Relaxed structures from a DFT study of the hcp Ru(0001) / 4 atomic planes of bcc Ta(110) / CsCl-type NiAl(110) junction

They can include metastable forms and reference structures, such as a clean host or a free molecule. Learned potentials proposed many of the starting structures, and made any amorphous part.

The stack (Al39Ni39Ru75Ta48), relaxed in r2SCAN under constraints:
201
Lattice="7.0774 0 0 2.5697 13.107 0 0 0 42" pbc="T T F"
Ru 4.046 0.583 6.5
Ru 6.577 1.457 6.5
Ru 2.03 2.331 6.5
Ru 4.56 3.205 6.5
Ru 7.091 4.078 6.5
Ru 2.544 4.952 6.5
Ru 5.074 5.826 6.5
Ru 7.604 6.7 6.5
Ru 3.057 7.574 6.5
Ru 5.588 8.447 6.5
Ru 8.118 9.321 6.5
Ru 3.571 10.195 6.5
Ru 6.102 11.069 6.5
Ru 8.632 11.943 6.5
Ru 4.085 12.816 6.5
Ru 0 -0.001 8.645
Ru 2.53 0.873 8.645
Ru 5.061 1.747 8.645
Ru 0.514 2.621 8.645
Ru 3.044 3.494 8.645
Ru 5.575 4.368 8.645
Ru 1.028 5.242 8.645
Ru 3.558 6.116 8.645
Ru 6.089 6.99 8.645
Ru 1.542 7.863 8.645
Ru 4.072 8.737 8.645
Ru 6.603 9.611 8.645
Ru 2.056 10.485 8.645
Ru 4.586 11.359 8.645
Ru 7.117 12.232 8.645
Ru 4.041 0.579 10.795
Ru 6.568 1.453 10.792
Ru 2.017 2.328 10.789
Ru 4.545 3.202 10.786
Ru 7.075 4.075 10.784
Ru 2.53 4.95 10.783
Ru 5.064 5.825 10.784
Ru 7.6 6.703 10.786
Ru 3.058 7.579 10.787
Ru 5.592 8.455 10.788
Ru 8.124 9.328 10.789
Ru 3.578 10.199 10.792
Ru 6.107 11.07 10.796
Ru 8.634 11.941 10.799
Ru 4.084 12.813 10.798
Ru 2.521 0.876 12.929
Ru 5.041 1.752 12.917
Ru 7.564 2.624 12.915
Ru 3.015 3.493 12.912
Ru 5.544 4.36 12.905
Ru 8.077 5.234 12.898
Ru 3.535 6.111 12.897
Ru 6.076 6.991 12.903
Ru 8.619 7.869 12.915
Ru 4.082 8.743 12.933
Ru 6.618 9.613 12.947
Ru 2.571 13.105 12.943
Ru 2.073 10.483 12.956
Ru 4.601 11.354 12.959
Ru 7.127 12.227 12.955
Ru 5.05 5.814 15.02
Ru 7.597 6.682 15.011
Ru 3.065 7.551 15.04
Ru 4.046 0.615 15.06
Ru 6.549 1.495 15.062
Ru 1.984 2.367 15.083
Ru 4.506 3.23 15.104
Ru 7.036 4.093 15.095
Ru 2.501 4.953 15.06
Ru 5.611 8.421 15.081
Ru 8.156 9.296 15.113
Ru 3.615 10.179 15.131
Ru 6.146 11.064 15.127
Ru 8.671 11.951 15.111
Ru 4.109 12.839 15.084
Ta 0.458 0.645 17.366
Ta 3.048 1.742 17.37
Ta 5.642 2.846 17.38
Ta 1.152 3.953 17.377
Ta 3.725 5.054 17.365
Ta 6.281 6.148 17.353
Ta 1.752 7.232 17.355
Ta 4.308 8.315 17.37
Ta 6.876 9.401 17.381
Ta 2.37 10.483 17.393
Ta 4.941 11.57 17.385
Ta 7.518 12.657 17.373
Ta 2.715 0.099 19.704
Ta 5.302 1.19 19.711
Ta 0.795 2.29 19.692
Ta 3.373 3.402 19.696
Ta 5.944 4.5 19.698
Ta 1.437 5.602 19.704
Ta 4.012 6.687 19.722
Ta 6.586 7.77 19.723
Ta 2.076 8.861 19.746
Ta 4.648 9.938 19.741
Ta 7.216 11.029 19.728
Ta 2.722 12.109 19.743
Ta 0.464 0.62 22.034
Ta 3.038 1.756 21.983
Ta 5.632 2.831 21.99
Ta 1.121 3.952 21.965
Ta 3.7 5.028 21.985
Ta 6.269 6.136 21.995
Ta 1.773 7.245 22.042
Ta 7.535 12.671 22.038
Ta 4.33 8.32 22.053
Ta 6.903 9.397 22.055
Ta 2.398 10.494 22.116
Ta 4.965 11.573 22.064
Ta 2.657 0.222 24.312
Ta 5.314 1.224 24.299
Ta 0.82 2.343 24.264
Ta 3.427 3.401 24.275
Ta 6.022 4.477 24.332
Ta 1.493 5.552 24.285
Ta 4.009 6.611 24.337
Ta 6.577 7.669 24.343
Ta 7.088 11.117 24.307
Ta 2.043 8.887 24.474
Ta 4.637 9.882 24.464
Ta 2.677 12.049 24.507
Ni 2.705 1.882 26.434
Ni 4.792 0.016 26.482
Ni 7.455 3.585 26.535
Ni 4.873 5.349 26.542
Ni 2.553 7.051 26.534
Al 0.272 0.931 26.568
Al 5.047 2.807 26.57
Al 7.26 6.077 26.631
Al 4.948 7.919 26.644
Ni 7.454 8.571 26.608
Ni 3.211 9.721 26.646
Al 5.047 11.912 26.59
Al 2.614 4.508 26.651
Al 8.154 10.883 26.712
Al 3.817 1.12 28.536
Ni 1.484 0.274 28.604
Ni 6.208 1.952 28.568
Al 1.482 2.736 28.555
Ni 3.83 3.589 28.6
Al 6.167 4.426 28.575
Ni 1.428 5.23 28.649
Al 3.802 6.075 28.609
Ni 6.152 6.93 28.609
Al 8.554 7.697 28.627
Al 6.229 9.379 28.602
Ni 3.827 8.491 28.724
Al 3.871 10.926 28.691
Ni 6.349 11.791 28.67
Al 8.703 12.622 28.652
Ni 8.614 10.086 28.809
Al 0.256 1.14 30.631
Ni 2.626 1.944 30.619
Al 4.998 2.772 30.623
Ni 7.364 3.595 30.632
Al 2.645 4.399 30.641
Ni 5.005 5.221 30.646
Al 7.357 6.053 30.647
Ni 4.938 0.331 30.65
Ni 2.659 6.851 30.656
Al 5.045 7.685 30.668
Ni 7.422 8.514 30.672
Al 2.733 9.314 30.726
Ni 5.113 10.153 30.665
Al 7.461 10.981 30.699
Ni 2.756 11.791 30.674
Al 5.143 12.604 30.659
Ni 1.397 0.316 32.681
Al 3.769 1.135 32.681
Ni 6.142 1.954 32.681
Al 1.436 2.773 32.681
Ni 3.809 3.592 32.681
Al 6.181 4.412 32.681
Ni 1.476 5.231 32.681
Al 3.848 6.05 32.681
Ni 6.22 6.869 32.681
Al 1.515 7.688 32.681
Ni 3.888 8.508 32.681
Al 6.26 9.327 32.681
Ni 8.632 10.146 32.681
Al 3.927 10.965 32.681
Ni 6.299 11.784 32.681
Al 8.672 12.603 32.681
Ni 4.936 0.316 34.709
Al 0.231 1.135 34.709
Ni 2.603 1.954 34.709
Al 4.975 2.773 34.709
Ni 7.347 3.592 34.709
Al 2.642 4.412 34.709
Ni 5.015 5.231 34.709
Al 7.387 6.05 34.709
Ni 2.682 6.869 34.709
Al 5.054 7.688 34.709
Ni 7.426 8.508 34.709
Al 2.721 9.327 34.709
Ni 5.094 10.146 34.709
Al 7.466 10.965 34.709
Ni 2.761 11.784 34.709
Al 5.133 12.603 34.709

The stack (Al39Ni39Ru75Ta48), relaxed in r2SCAN under constraints:
201
Lattice="7.0774 0 0 2.5697 13.107 0 0 0 42" pbc="T T F"
Ru 4.046 0.583 6.5
Ru 6.577 1.457 6.5
Ru 2.03 2.331 6.5
Ru 4.56 3.205 6.5
Ru 7.091 4.078 6.5
Ru 2.544 4.952 6.5
Ru 5.074 5.826 6.5
Ru 7.604 6.7 6.5
Ru 3.057 7.574 6.5
Ru 5.588 8.447 6.5
Ru 8.118 9.321 6.5
Ru 3.571 10.195 6.5
Ru 6.102 11.069 6.5
Ru 8.632 11.943 6.5
Ru 4.085 12.816 6.5
Ru 0 -0.001 8.645
Ru 2.53 0.873 8.645
Ru 5.061 1.747 8.645
Ru 0.514 2.621 8.645
Ru 3.044 3.494 8.645
Ru 5.575 4.368 8.645
Ru 1.028 5.242 8.645
Ru 3.558 6.116 8.645
Ru 6.089 6.99 8.645
Ru 1.542 7.863 8.645
Ru 4.072 8.737 8.645
Ru 6.603 9.611 8.645
Ru 2.056 10.485 8.645
Ru 4.586 11.359 8.645
Ru 7.117 12.232 8.645
Ru 4.032 0.581 10.788
Ru 6.562 1.454 10.785
Ru 2.016 2.328 10.784
Ru 4.549 3.203 10.784
Ru 7.085 4.08 10.785
Ru 2.543 4.957 10.787
Ru 5.077 5.833 10.788
Ru 7.61 6.706 10.789
Ru 3.064 7.578 10.791
Ru 5.594 8.449 10.795
Ru 8.122 9.321 10.798
Ru 3.571 10.192 10.8
Ru 6.099 11.065 10.797
Ru 8.626 11.938 10.794
Ru 4.075 12.813 10.791
Ru 7.053 0.004 12.916
Ru 2.501 0.873 12.915
Ru 5.031 1.741 12.909
Ru 7.563 2.611 12.9
Ru 3.019 3.488 12.896
Ru 5.558 4.368 12.9
Ru 8.101 5.247 12.91
Ru 3.566 6.122 12.927
Ru 6.103 6.993 12.943
Ru 4.581 11.36 12.937
Ru 7.101 12.236 12.923
Ru 1.559 7.863 12.953
Ru 4.09 8.733 12.96
Ru 6.615 9.606 12.958
Ru 2.061 10.481 12.95
Ru 4.53 3.196 15.031
Ru 7.079 4.061 15.009
Ru 2.546 4.93 15.025
Ru 3.995 0.613 15.099
Ru 6.522 1.474 15.103
Ru 1.983 2.336 15.077
Ru 5.093 5.8 15.069
Ru 7.639 6.674 15.107
Ru 3.1 7.553 15.129
Ru 5.633 8.438 15.131
Ru 8.159 9.325 15.12
Ru 3.601 10.213 15.096
Ru 6.111 11.097 15.07
Ru 8.616 11.977 15.062
Ru 4.047 12.853 15.076
Ta 1.236 4.536 17.35
Ta 5.106 0.132 17.382
Ta 0.617 1.239 17.383
Ta 3.197 2.344 17.368
Ta 5.761 3.445 17.35
Ta 3.791 5.626 17.359
Ta 6.363 6.714 17.377
Ta 1.855 7.801 17.392
Ta 4.424 8.883 17.394
Ta 6.998 9.967 17.387
Ta 2.499 11.054 17.38
Ta 5.085 12.145 17.374
Ta 2.841 0.676 19.699
Ta 5.421 1.783 19.692
Ta 0.911 2.885 19.691
Ta 3.483 3.987 19.691
Ta 6.064 5.079 19.702
Ta 1.555 6.176 19.726
Ta 4.128 7.274 19.732
Ta 6.709 8.351 19.75
Ta 4.765 10.512 19.75
Ta 7.339 11.593 19.728
Ta 2.845 12.68 19.726
Ta 2.198 9.437 19.759
Ta 5.096 0.146 21.996
Ta 0.601 1.222 21.985
Ta 3.156 2.341 21.952
Ta 5.74 3.414 21.962
Ta 1.224 4.536 21.982
Ta 3.804 5.618 21.985
Ta 6.38 6.72 22.03
Ta 1.885 7.835 22.122
Ta 4.464 8.92 22.115
Ta 7.032 9.975 22.097
Ta 2.513 11.037 22.121
Ta 5.09 12.124 22.062
Ta 3.469 3.957 24.247
Ta 2.882 0.791 24.286
Ta 5.453 1.831 24.275
Ta 0.94 2.89 24.327
Ta 6.009 4.99 24.302
Ta 1.524 6.099 24.349
Ta 4.07 7.18 24.291
Ta 7.338 11.748 24.286
Ta 2.893 12.746 24.335
Ta 6.671 8.249 24.399
Ta 4.792 10.508 24.52
Ta 2.171 9.456 24.614
Ni 4.587 0.445 26.496
Ni 2.301 2.106 26.541
Ni 4.432 5.574 26.468
Ni 2.241 7.275 26.536
Ni 9.348 11.75 26.543
Al 6.974 1.289 26.591
Al 4.572 3.02 26.626
Ni 6.879 3.802 26.558
Al 2.146 4.606 26.623
Al 6.871 6.335 26.607
Al 4.723 12.616 26.613
Al 4.622 8.268 26.668
Ni 7.187 8.75 26.764
Al 6.987 11.053 26.79
Ni 1.014 0.463 28.607
Al 3.384 1.316 28.588
Ni 5.752 2.13 28.602
Al 1.021 2.942 28.586
Ni 3.366 3.793 28.634
Al 5.716 4.638 28.582
Ni 8.074 5.414 28.617
Al 3.389 6.265 28.578
Ni 5.754 7.109 28.618
Al 3.53 11.086 28.557
Al 8.286 12.768 28.592
Al 8.195 7.855 28.689
Ni 3.456 8.682 28.746
Al 5.849 9.54 28.702
Ni 8.264 10.301 28.703
Ni 5.886 12.005 28.71
Ni 4.524 0.497 30.641
Al 6.898 1.315 30.64
Ni 2.192 2.149 30.65
Al 4.558 2.957 30.641
Ni 6.912 3.773 30.636
Al 2.2 4.597 30.647
Ni 4.566 5.412 30.639
Al 6.945 6.231 30.65
Ni 9.421 11.959 30.64
Ni 2.276 7.046 30.677
Al 4.641 7.869 30.684
Ni 7.016 8.695 30.692
Al 2.303 9.512 30.704
Ni 4.66 10.343 30.665
Al 7.057 11.153 30.678
Al 4.705 12.8 30.672
Ni 0.974 0.5 32.683
Al 3.347 1.319 32.683
Ni 5.719 2.138 32.683
Al 1.014 2.957 32.683
Ni 3.386 3.777 32.683
Al 5.758 4.596 32.683
Ni 8.131 5.415 32.683
Al 3.426 6.234 32.683
Ni 5.798 7.053 32.683
Al 8.17 7.872 32.683
Ni 3.465 8.692 32.683
Al 5.837 9.511 32.683
Ni 8.21 10.33 32.683
Al 3.505 11.149 32.683
Ni 5.877 11.968 32.683
Al 8.249 12.788 32.683
Ni 4.513 0.5 34.711
Al 6.885 1.319 34.711
Ni 2.18 2.138 34.711
Al 4.552 2.957 34.711
Ni 6.925 3.777 34.711
Al 2.22 4.596 34.711
Ni 4.592 5.415 34.711
Al 6.964 6.234 34.711
Ni 2.259 7.053 34.711
Al 4.631 7.872 34.711
Ni 7.004 8.692 34.711
Al 2.299 9.511 34.711
Ni 4.671 10.33 34.711
Al 7.043 11.149 34.711
Ni 9.416 11.968 34.711
Al 4.71 12.788 34.711

The stack (Al40Ni40Ru74Ta48), relaxed in r2SCAN under constraints:
202
Lattice="7.0774 0 0 2.5697 13.107 0 0 0 42" pbc="T T F"
Ru 4.046 0.583 6.5
Ru 6.577 1.457 6.5
Ru 2.03 2.331 6.5
Ru 4.56 3.205 6.5
Ru 7.091 4.078 6.5
Ru 2.544 4.952 6.5
Ru 5.074 5.826 6.5
Ru 7.604 6.7 6.5
Ru 3.057 7.574 6.5
Ru 5.588 8.447 6.5
Ru 8.118 9.321 6.5
Ru 3.571 10.195 6.5
Ru 6.102 11.069 6.5
Ru 8.632 11.943 6.5
Ru 4.085 12.816 6.5
Ru 0 -0.001 8.645
Ru 2.53 0.873 8.645
Ru 5.061 1.747 8.645
Ru 0.514 2.621 8.645
Ru 3.044 3.494 8.645
Ru 5.575 4.368 8.645
Ru 1.028 5.242 8.645
Ru 3.558 6.116 8.645
Ru 6.089 6.99 8.645
Ru 1.542 7.863 8.645
Ru 4.072 8.737 8.645
Ru 6.603 9.611 8.645
Ru 2.056 10.485 8.645
Ru 4.586 11.359 8.645
Ru 7.117 12.232 8.645
Ru 8.13 9.309 10.744
Ru 3.58 10.182 10.733
Ru 6.108 11.076 10.74
Ru 4.039 0.603 10.793
Ru 6.566 1.474 10.804
Ru 2.02 2.34 10.815
Ru 4.548 3.214 10.819
Ru 7.086 4.08 10.82
Ru 2.54 4.949 10.821
Ru 5.072 5.815 10.811
Ru 7.607 6.686 10.798
Ru 3.063 7.553 10.777
Ru 5.595 8.425 10.757
Ru 8.631 11.955 10.753
Ru 4.08 12.844 10.763
Ru 6.621 9.596 12.816
Ru 2.113 10.472 12.797
Ru 4.547 11.337 12.784
Ru 1.578 7.861 12.921
Ru 4.094 8.763 12.852
Ru 7.112 12.236 12.861
Ru 9.639 13.098 12.919
Ru 2.526 0.856 12.965
Ru 5.049 1.741 12.992
Ru 7.588 2.611 13.02
Ru 3.034 3.488 13.038
Ru 5.578 4.366 13.025
Ru 1.039 5.246 13.017
Ru 3.58 6.125 12.993
Ru 6.103 6.986 12.959
Ru 5.924 11.004 14.836
Ru 8.199 9.424 14.907
Ru 8.601 11.816 14.949
Ru 5.659 8.582 15.018
Ru 4.059 0.429 15.12
Ru 6.538 1.369 15.145
Ru 7.616 6.825 15.137
Ru 3.107 7.801 15.098
Ru 3.999 12.59 15.052
Ru 2.009 2.217 15.183
Ru 4.552 3.167 15.194
Ru 7.094 4.085 15.201
Ru 2.567 5.037 15.196
Ru 5.102 5.908 15.167
Ta 3.71 10.09 16.914
Ta 1.834 0.427 17.338
Ta 5.552 7.749 17.349
Ta 8.16 8.842 17.306
Ta 6.364 11.296 17.258
Ta 8.924 12.48 17.313
Ta 4.378 1.498 17.39
Ta 6.93 2.536 17.404
Ta 2.397 3.572 17.398
Ta 4.945 4.608 17.409
Ta 7.506 5.64 17.397
Ta 2.988 6.699 17.357
Ta 3.406 8.48 19.531
Ta 5.988 9.539 19.54
Ta 8.567 10.631 19.517
Ta 4.078 11.698 19.487
Ta 6.649 12.837 19.618
Ta 6.672 0.831 19.666
Ta 2.152 1.928 19.707
Ta 4.72 3.014 19.736
Ta 7.284 4.095 19.749
Ta 2.768 5.175 19.733
Ta 5.325 6.264 19.704
Ta 7.913 7.349 19.665
Ta 3.726 10.092 21.846
Ta 1.867 0.23 21.924
Ta 5.639 7.923 21.945
Ta 8.217 9.019 21.912
Ta 6.313 11.17 21.86
Ta 8.917 12.252 21.884
Ta 4.44 1.35 21.99
Ta 7.016 2.447 22.036
Ta 2.489 3.549 22.05
Ta 7.598 5.74 22.037
Ta 3.072 6.838 21.996
Ta 5.04 4.648 22.054
Ta 6.817 0.72 24.241
Ta 3.255 8.535 24.225
Ta 5.881 9.565 24.23
Ta 8.509 10.684 24.173
Ta 4.104 11.678 24.164
Ta 6.723 12.792 24.219
Ta 2.308 1.857 24.339
Ta 4.875 2.932 24.333
Ta 5.24 6.346 24.337
Ta 7.797 7.414 24.343
Ta 7.337 4.115 24.393
Ta 2.786 5.177 24.39
Ni 3.97 10.336 26.422
Ni 8.769 12.103 26.402
Al 6.372 11.209 26.499
Ni 3.786 0.674 26.579
Ni 1.181 2.316 26.567
Ni 1.905 7.044 26.574
Ni 6.451 8.675 26.595
Al 8.759 9.457 26.587
Al 4.016 12.994 26.556
Al 6.024 1.48 26.706
Al 3.644 3.074 26.72
Ni 6.099 3.891 26.672
Ni 4.037 5.463 26.679
Al 6.498 6.274 26.732
Al 4.176 7.881 26.683
Al 1.531 4.68 26.823
Al 2.839 11.227 28.529
Ni 0.243 0.569 28.631
Al 2.584 1.404 28.632
Al 7.596 7.937 28.648
Ni 2.873 8.769 28.638
Al 5.211 9.603 28.583
Ni 7.556 10.402 28.566
Ni 5.196 12.052 28.554
Al 7.545 12.847 28.58
Ni 4.939 2.228 28.715
Al 7.352 3.034 28.712
Al 5.081 4.673 28.748
Al 2.815 6.312 28.715
Ni 5.226 7.119 28.72
Ni 2.691 3.865 28.786
Ni 7.471 5.481 28.791
Ni 4.004 10.409 30.637
Al 6.374 11.228 30.638
Ni 8.746 12.042 30.633
Ni 3.829 0.57 30.671
Al 6.194 1.376 30.688
Ni 1.49 2.196 30.711
Al 3.863 3.025 30.738
Ni 6.239 3.834 30.735
Al 1.548 4.673 30.748
Ni 3.932 5.508 30.738
Al 6.311 6.32 30.741
Ni 1.612 7.15 30.715
Al 3.985 7.968 30.694
Ni 6.35 8.778 30.676
Al 8.718 9.602 30.654
Al 4.033 12.85 30.651
Ni 0.306 0.577 32.716
Al 2.678 1.396 32.716
Ni 5.05 2.216 32.716
Al 7.423 3.035 32.716
Ni 2.718 3.854 32.716
Al 5.09 4.673 32.716
Ni 7.462 5.492 32.716
Al 2.757 6.312 32.716
Ni 5.129 7.131 32.716
Al 7.502 7.95 32.716
Ni 2.797 8.769 32.716
Al 5.169 9.588 32.716
Ni 7.541 10.407 32.716
Al 2.836 11.227 32.716
Ni 5.208 12.046 32.716
Al 7.581 12.865 32.716
Ni 3.844 0.577 34.744
Al 6.217 1.396 34.744
Ni 1.512 2.216 34.744
Al 3.884 3.035 34.744
Ni 6.256 3.854 34.744
Al 1.551 4.673 34.744
Ni 3.923 5.492 34.744
Al 6.296 6.312 34.744
Ni 1.591 7.131 34.744
Al 3.963 7.95 34.744
Ni 6.335 8.769 34.744
Al 8.708 9.588 34.744
Ni 4.002 10.407 34.744
Al 6.375 11.227 34.744
Ni 8.747 12.046 34.744
Al 4.042 12.865 34.744

One of the parted halves (Ru75), relaxed in r2SCAN with the first 30 atoms held:
75
Lattice="7.0774 0 0 2.5697 13.107 0 0 0 42" pbc="T T F"
Ru 4.046 0.583 6.5
Ru 6.577 1.457 6.5
Ru 2.03 2.331 6.5
Ru 4.56 3.205 6.5
Ru 7.091 4.078 6.5
Ru 2.544 4.952 6.5
Ru 5.074 5.826 6.5
Ru 7.604 6.7 6.5
Ru 3.057 7.574 6.5
Ru 5.588 8.447 6.5
Ru 8.118 9.321 6.5
Ru 3.571 10.195 6.5
Ru 6.102 11.069 6.5
Ru 8.632 11.943 6.5
Ru 4.085 12.816 6.5
Ru 0 -0.001 8.645
Ru 2.53 0.873 8.645
Ru 5.061 1.747 8.645
Ru 0.514 2.621 8.645
Ru 3.044 3.494 8.645
Ru 5.575 4.368 8.645
Ru 1.028 5.242 8.645
Ru 3.558 6.116 8.645
Ru 6.089 6.99 8.645
Ru 1.542 7.863 8.645
Ru 4.072 8.737 8.645
Ru 6.603 9.611 8.645
Ru 2.056 10.485 8.645
Ru 4.586 11.359 8.645
Ru 7.117 12.232 8.645
Ru 4.042 0.583 10.79
Ru 6.573 1.457 10.789
Ru 2.026 2.331 10.789
Ru 4.556 3.205 10.789
Ru 7.087 4.078 10.789
Ru 2.54 4.952 10.789
Ru 5.07 5.826 10.789
Ru 7.601 6.7 10.789
Ru 3.053 7.573 10.79
Ru 5.584 8.447 10.789
Ru 8.114 9.321 10.789
Ru 3.568 10.195 10.789
Ru 6.098 11.069 10.789
Ru 8.628 11.942 10.789
Ru 4.081 12.816 10.789
Ru 0 -0.001 12.951
Ru 2.53 0.873 12.951
Ru 5.061 1.747 12.95
Ru 0.514 2.621 12.951
Ru 3.044 3.495 12.951
Ru 5.575 4.369 12.951
Ru 1.028 5.242 12.951
Ru 3.558 6.116 12.951
Ru 6.089 6.99 12.95
Ru 1.542 7.864 12.951
Ru 4.072 8.738 12.951
Ru 6.603 9.611 12.951
Ru 2.056 10.485 12.95
Ru 4.586 11.359 12.951
Ru 7.117 12.233 12.951
Ru 4.045 0.584 15.019
Ru 6.575 1.459 15.019
Ru 2.028 2.332 15.019
Ru 4.559 3.205 15.018
Ru 7.09 4.079 15.018
Ru 2.543 4.954 15.019
Ru 5.073 5.827 15.018
Ru 7.603 6.701 15.019
Ru 3.057 7.575 15.018
Ru 5.587 8.449 15.019
Ru 8.118 9.323 15.019
Ru 3.57 10.196 15.019
Ru 6.1 11.07 15.019
Ru 8.631 11.943 15.018
Ru 4.085 12.817 15.018

One of the parted halves (Al40Ni40Ta48), relaxed in r2SCAN with the first 32 atoms held:
128
Lattice="7.0774 0 0 2.5697 13.107 0 0 0 42" pbc="T T F"
Al 3.205 0.252 32.777
Ni 5.577 1.071 32.777
Al 0.872 1.89 32.777
Ni 3.245 2.709 32.777
Al 5.617 3.529 32.777
Ni 0.912 4.348 32.777
Al 3.284 5.167 32.777
Ni 5.656 5.986 32.777
Al 8.029 6.805 32.777
Ni 3.323 7.624 32.777
Al 5.696 8.444 32.777
Ni 8.068 9.263 32.777
Al 3.363 10.082 32.777
Ni 5.735 10.901 32.777
Al 8.108 11.72 32.777
Ni 3.402 12.54 32.777
Al 6.744 0.252 34.805
Ni 2.039 1.071 34.805
Al 4.411 1.89 34.805
Ni 6.783 2.709 34.805
Al 2.078 3.529 34.805
Ni 4.45 4.348 34.805
Al 6.823 5.167 34.805
Ni 2.118 5.986 34.805
Al 4.49 6.805 34.805
Ni 6.862 7.624 34.805
Al 2.157 8.444 34.805
Ni 4.529 9.263 34.805
Al 6.902 10.082 34.805
Ni 2.197 10.901 34.805
Al 4.569 11.72 34.805
Ni 6.941 12.54 34.805
Ta 5.174 0.53 17.464
Ta 0.67 1.625 17.467
Ta 3.242 2.707 17.47
Ta 5.818 3.789 17.467
Ta 1.31 4.889 17.463
Ta 3.887 5.97 17.462
Ta 6.458 7.074 17.458
Ta 1.951 8.163 17.454
Ta 4.525 9.262 17.463
Ta 7.099 10.36 17.454
Ta 2.594 11.449 17.459
Ta 5.166 12.552 17.462
Ta 2.924 1.081 19.713
Ta 5.496 2.161 19.718
Ta 0.989 3.254 19.716
Ta 3.561 4.335 19.711
Ta 6.128 5.425 19.695
Ta 1.625 6.514 19.689
Ta 4.196 7.608 19.684
Ta 6.775 8.714 19.678
Ta 2.276 9.81 19.678
Ta 4.856 10.916 19.685
Ta 7.427 12.009 19.69
Ta 2.926 13.098 19.697
Ta 5.21 0.54 22.041
Ta 3.242 2.708 22.049
Ta 1.274 4.875 22.04
Ta 3.835 5.972 22.039
Ta 6.414 7.062 22.005
Ta 1.921 8.163 21.981
Ta 4.526 9.261 21.987
Ta 7.131 10.36 21.982
Ta 2.638 11.462 22.007
Ta 5.218 12.552 22.041
Ta 0.689 1.629 22.055
Ta 5.796 3.787 22.056
Ta 6.75 8.712 24.248
Ta 2.302 9.808 24.25
Ta 5.938 5.495 24.328
Ta 4.07 7.677 24.293
Ta 4.983 10.846 24.295
Ta 3.115 13.027 24.33
Ta 3.023 1.087 24.421
Ta 5.563 2.119 24.421
Ta 0.921 3.298 24.421
Ta 3.461 4.329 24.419
Ta 1.446 6.539 24.351
Ta 7.607 11.985 24.352
Ni 4.528 9.262 26.458
Ni 2.414 5.88 26.622
Ni 6.86 7.541 26.562
Al 2.162 8.352 26.581
Al 6.896 10.171 26.579
Ni 2.201 10.979 26.562
Ni 6.639 12.645 26.619
Al 6.472 0.292 26.737
Ni 1.79 1.12 26.684
Ni 6.782 2.706 26.747
Ni 4.699 4.296 26.68
Al 7.091 5.122 26.735
Al 4.638 6.702 26.749
Al 4.419 11.823 26.749
Al 4.299 1.92 26.846
Al 2.187 3.497 26.846
Al 5.72 8.454 28.621
Ni 8.068 9.262 28.602
Al 3.339 10.071 28.622
Al 3.113 0.26 28.745
Al 3.377 5.158 28.745
Ni 5.779 5.973 28.742
Al 8.111 6.807 28.656
Ni 3.363 7.63 28.67
Ni 5.694 10.896 28.671
Al 8.024 11.717 28.655
Ni 3.28 12.552 28.743
Ni 5.517 1.083 28.811
Al 0.835 1.89 28.794
Al 5.652 3.528 28.792
Ni 0.972 4.335 28.811
Ni 3.243 2.709 28.854
Al 4.512 6.822 30.732
Ni 6.877 7.625 30.714
Al 2.161 8.453 30.706
Ni 4.53 9.263 30.693
Al 6.898 10.072 30.705
Ni 2.182 10.9 30.715
Al 4.546 11.704 30.733
Al 6.716 0.24 30.781
Ni 2.014 1.05 30.787
Al 4.401 1.885 30.805
Ni 6.783 2.71 30.804
Al 2.088 3.534 30.806
Ni 4.474 4.368 30.788
Al 6.85 5.179 30.78
Ni 2.14 6.001 30.751
Ni 6.919 12.524 30.751
